Relaxed structures from a DFT study of HfI4 adsorbed on a free monolayer of MoS2

They can include metastable forms and reference structures, such as a clean host or a free molecule. Learned potentials proposed many of the starting structures, and made any amorphous part.

A slab (HfI4Mo16S32), relaxed in r2SCAN+rVV10 with the first atom held:
53
Lattice="12.6927 0 0 -6.3464 10.9922 0 0 0 24" pbc="T T F"
S 1.587 0.916 5
S 4.762 0.915 5.003
S 7.931 0.916 5.004
S 11.106 0.917 5
S 0.001 3.665 5
S 3.175 3.666 5.001
S 6.345 3.665 5.005
S 9.518 3.665 5.001
S -1.586 6.415 5.003
S 1.587 6.415 5.004
S 4.761 6.414 5.005
S 7.934 6.412 5.005
S -3.171 9.159 5.004
S 0 9.161 5.006
S 3.171 9.16 5.004
S 6.347 9.159 5.001
Mo 0 1.833 6.555
Mo 3.174 1.831 6.555
Mo 6.346 1.833 6.56
Mo 9.52 1.832 6.556
Mo -1.585 4.582 6.555
Mo 1.587 4.581 6.556
Mo 4.759 4.582 6.56
Mo 7.933 4.58 6.56
Mo -3.173 7.328 6.56
Mo 0.001 7.329 6.561
Mo 3.174 7.329 6.561
Mo 6.348 7.329 6.56
Mo -4.759 10.077 6.556
Mo -1.586 10.076 6.561
Mo 1.586 10.077 6.561
Mo 4.759 10.077 6.555
S 1.587 0.917 8.112
S 4.758 0.917 8.116
S 7.934 0.919 8.116
S 11.107 0.917 8.112
S 0 3.664 8.111
S 3.17 3.661 8.107
S 6.343 3.665 8.116
S 9.524 3.664 8.107
S -1.586 6.411 8.115
S 1.588 6.411 8.116
S 4.762 6.415 8.117
S 7.935 6.41 8.116
S -3.175 9.161 8.116
S 0 9.161 8.117
S 3.175 9.162 8.116
S 6.345 9.165 8.108
I 8.213 3.799 11.67
I 3.957 4.688 11.671
I 6.85 7.929 11.671
Hf 6.341 5.471 12.559
I 6.341 5.471 15.219
